Relaxed structures: I-42d CuInS2(110) on F-43m TbNiSb(110)

2 cells of CuInS2(110) on 3 of TbNiSb(110), with [1-10] along [1-1-2]; the film is strained by −0.5% and −1.5% in the plane and +1.2% along its normal. The learned potential PET-MAD placed the film on the substrate, for up to three pairs of terminations. DFT then relaxed up to 6 Å on each side of the interface, with the rest of the substrate held and the rest of the film rigid, and the same atoms of each slab alone.

The interface (24 Cu, 24 In, 30 Ni, 48 S, 30 Sb and 30 Tb atoms), relaxed in r2SCAN+rVV10:
186
Lattice="4.466 6.3159 0 -8.932 6.3159 0 0 0 57.6" pbc="T T F"
Tb -2.236 3.202 6.712
Tb 2.23 3.202 6.712
Sb -6.699 6.381 6.651
Sb -2.233 6.381 6.651
Sb 2.233 6.381 6.651
Tb -2.236 9.518 6.712
Ni -0.003 1.513 6.902
Ni -4.47 7.829 6.902
Ni -0.004 7.829 6.902
Sb -4.468 3.17 8.936
Sb -0.002 3.17 8.936
Sb -4.468 9.486 8.936
Ni -2.233 4.714 8.953
Ni 2.233 4.714 8.953
Tb -4.465 6.309 8.959
Tb 0 6.309 8.959
Ni -2.233 11.03 8.953
Tb -4.465 12.625 8.959
Ni 0 1.579 11.185
Tb -2.233 3.158 11.185
Tb 2.233 3.158 11.185
Sb -6.699 6.316 11.185
Sb -2.233 6.316 11.185
Sb 2.233 6.316 11.185
Ni -4.466 7.895 11.185
Ni 0 7.895 11.185
Tb -2.233 9.474 11.185
Tb 0 0 13.418
Sb -4.466 3.158 13.418
Sb 0 3.158 13.418
Ni -6.699 4.737 13.418
Ni -2.233 4.737 13.418
Ni 2.233 4.737 13.418
Tb -4.466 6.316 13.418
Tb 0 6.316 13.418
Sb -4.466 9.474 13.418
Ni 0 1.579 15.651
Tb -2.233 3.158 15.651
Tb 2.233 3.158 15.651
Sb -6.699 6.316 15.651
Sb -2.233 6.316 15.651
Sb 2.233 6.316 15.651
Ni -4.466 7.895 15.651
Ni 0 7.895 15.651
Tb -2.233 9.474 15.651
Tb 0 0 17.884
Sb -4.466 3.158 17.884
Sb 0 3.158 17.884
Ni -6.699 4.737 17.884
Ni -2.233 4.737 17.884
Ni 2.233 4.737 17.884
Tb -4.466 6.316 17.884
Tb 0 6.316 17.884
Sb -4.466 9.474 17.884
Ni 0 1.579 20.117
Tb -2.233 3.158 20.117
Tb 2.233 3.158 20.117
Sb -6.699 6.316 20.117
Sb -2.233 6.316 20.117
Sb 2.233 6.316 20.117
Ni -4.466 7.895 20.117
Ni 0 7.895 20.117
Tb -2.233 9.474 20.117
Sb 0.01 3.156 22.326
Ni -2.236 4.747 22.314
Ni 2.237 4.745 22.331
Sb -4.459 9.468 22.312
Sb -0.023 9.468 22.315
Ni -2.244 11.058 22.324
Tb -4.471 6.309 22.374
Tb -0.001 6.314 22.359
Tb 4.456 6.319 22.378
Tb -2.244 3.097 24.459
Tb -6.646 9.42 24.51
Tb -2.272 9.441 24.539
Sb -6.748 6.306 24.62
Sb -2.212 6.309 24.62
Sb 2.207 6.289 24.648
Ni -4.461 7.851 24.607
Ni -0.005 7.87 24.595
Ni -0.01 1.564 24.683
Sb 0.021 3.422 26.538
Sb -4.413 3.307 26.608
Ni -2.155 4.699 26.613
Ni -2.348 11.07 26.608
Ni 2.174 4.694 26.712
Sb -4.557 9.504 26.798
Tb -4.513 6.33 26.955
Tb 4.363 6.383 27.118
Tb -0.007 6.58 27.13
S 2.053 5.719 28.75
S -0.026 2.188 28.894
In -2.118 5.035 29.028
In -6.703 4.775 29.055
Cu -4.283 8.288 29.148
S -1.971 8.442 29.128
Cu 2.377 7.791 29.462
S -4.515 6.009 29.68
Cu 3.162 5.114 30.694
S -5.505 9.12 30.915
In -7.69 7.967 30.994
S -3.247 2.567 31.05
S -3.495 11.828 31.152
S -1.072 5.384 31.339
In -1.054 7.826 31.281
Cu -3.331 4.864 31.389
S 2.245 5.57 32.886
Cu -6.809 4.857 32.996
In -4.498 8.107 32.992
In -2.127 1.71 33.108
S 0.2 2.514 33.115
S -4.637 5.614 33.069
Cu 0.149 4.774 33.212
S -2.161 8.904 33.208
S -7.717 5.745 34.913
S -1.018 5.745 34.913
Cu 1.137 1.717 35.028
In -3.333 4.875 35.026
In 3.366 4.875 35.026
Cu -1.096 8.033 35.028
S -3.379 2.401 35.14
S -5.612 8.717 35.14
S -0.031 2.402 36.879
S -2.264 8.718 36.879
Cu -2.214 1.715 36.996
In -6.681 4.875 36.993
In 0.017 4.875 36.993
Cu -4.447 8.031 36.996
S -4.366 5.744 37.107
S 2.333 5.744 37.107
S -3.251 2.587 38.846
S -5.484 8.903 38.846
In 1.133 1.717 38.959
Cu -3.329 4.875 38.961
Cu 3.37 4.875 38.961
In -1.1 8.033 38.959
S -7.845 5.559 39.074
S -1.146 5.559 39.074
S -4.497 5.56 40.813
S 2.202 5.56 40.813
In -2.216 1.717 40.926
Cu -6.68 4.873 40.929
Cu 0.019 4.873 40.929
In -4.449 8.033 40.926
S 0.1 2.586 41.04
S -2.133 8.902 41.04
S -7.717 5.745 42.78
S -1.018 5.745 42.78
Cu 1.137 1.717 42.895
In -3.333 4.875 42.893
In 3.366 4.875 42.893
Cu -1.096 8.033 42.895
S -3.379 2.401 43.007
S -5.612 8.717 43.007
S -0.031 2.402 44.746
S -2.264 8.718 44.746
Cu -2.214 1.715 44.863
In -6.681 4.875 44.86
In 0.017 4.875 44.86
Cu -4.447 8.031 44.863
S -4.366 5.744 44.974
S 2.333 5.744 44.974
S -3.243 2.569 46.707
S -5.476 8.885 46.707
In 1.131 1.738 46.826
Cu -3.321 4.859 46.824
Cu 3.378 4.859 46.824
In -1.102 8.054 46.826
S -7.84 5.577 46.948
S -1.141 5.577 46.948
S -4.57 5.506 48.643
S 2.129 5.506 48.643
In -2.223 1.634 48.787
In -4.456 7.95 48.787
S 0.049 2.643 48.863
S -2.184 8.959 48.863
Cu -6.854 4.993 48.967
Cu -0.155 4.993 48.967
In -2.884 4.721 50.242
Cu -7.499 7.789 50.152
Cu -0.8 7.789 50.152
In -5.117 11.037 50.242
S -3.331 2.399 50.846
S -5.564 8.715 50.846
S -7.589 5.751 50.976
S -0.89 5.751 50.976

The strained slab of I-42d CuInS2(110) alone (24 Cu, 24 In and 48 S atoms), relaxed in r2SCAN+rVV10:
96
Lattice="4.466 6.3159 0 -8.932 6.3159 0 0 0 35.84" pbc="T T F"
S -4.253 5.745 6.889
S 2.446 5.745 6.889
S -0.01 2.378 7.007
S -2.243 8.694 7.007
In -6.258 4.705 7.595
In 0.442 4.704 7.595
Cu -1.945 1.468 7.691
Cu -4.178 7.784 7.691
Cu -3.516 4.957 8.884
Cu 3.183 4.958 8.885
S -3.318 2.62 9.002
S -5.551 8.936 9.002
In 1.107 1.614 9.072
In -1.125 7.93 9.072
S -1.243 5.478 9.208
S -3.476 11.794 9.209
S -4.524 5.545 10.906
S 2.175 5.546 10.906
In -2.235 1.708 11.042
Cu -6.708 4.834 11.039
Cu -0.009 4.834 11.039
In -4.468 8.024 11.042
S 0.088 2.547 11.153
S -2.145 8.863 11.153
S -7.746 5.718 12.889
S -1.047 5.718 12.889
Cu 1.108 1.69 13.004
In -3.362 4.848 13.002
In 3.337 4.848 13.002
Cu -1.125 8.006 13.004
S -5.641 8.691 13.116
S 1.058 8.691 13.116
S -0.06 2.376 14.855
S -2.293 8.691 14.855
Cu -2.243 1.688 14.972
In -6.711 4.849 14.969
In -0.012 4.849 14.969
Cu -4.476 8.004 14.972
S -4.395 5.717 15.083
S 2.304 5.717 15.083
S -3.28 2.56 16.822
S -5.513 8.876 16.822
In 1.104 1.69 16.936
Cu -3.358 4.848 16.938
Cu 3.341 4.848 16.938
In -1.129 8.006 16.936
S -1.175 5.533 17.05
S -3.408 11.849 17.05
S -4.526 5.533 18.789
S 2.173 5.533 18.789
In -2.244 1.691 18.902
Cu -6.709 4.846 18.905
Cu -0.01 4.846 18.905
In -4.478 8.007 18.902
S 0.071 2.559 19.016
S -2.162 8.875 19.016
S -7.746 5.718 20.756
S -1.047 5.718 20.756
Cu 1.108 1.69 20.871
In -3.362 4.848 20.869
In 3.337 4.848 20.869
Cu -1.125 8.006 20.871
S -5.641 8.691 20.983
S 1.058 8.691 20.983
S -0.06 2.376 22.722
S -2.293 8.691 22.722
Cu -2.243 1.688 22.839
In -6.711 4.849 22.836
In -0.012 4.849 22.836
Cu -4.476 8.004 22.839
S -4.395 5.717 22.95
S 2.304 5.717 22.95
S -3.272 2.543 24.683
S -5.505 8.858 24.683
In 1.102 1.712 24.802
Cu -3.35 4.832 24.8
Cu 3.349 4.832 24.8
In -1.131 8.027 24.802
S -1.17 5.55 24.924
S -3.403 11.866 24.924
S -4.599 5.479 26.619
S 2.1 5.479 26.619
In -2.252 1.607 26.763
S 0.02 2.616 26.839
In -4.485 7.923 26.763
S -2.213 8.932 26.839
Cu -6.883 4.966 26.943
Cu -0.184 4.966 26.943
Cu -7.528 7.762 28.128
Cu -0.829 7.762 28.128
In -2.913 4.694 28.218
In -5.146 11.01 28.218
S -5.593 8.688 28.822
S 1.106 8.688 28.822
S -7.618 5.724 28.953
S -0.919 5.724 28.953
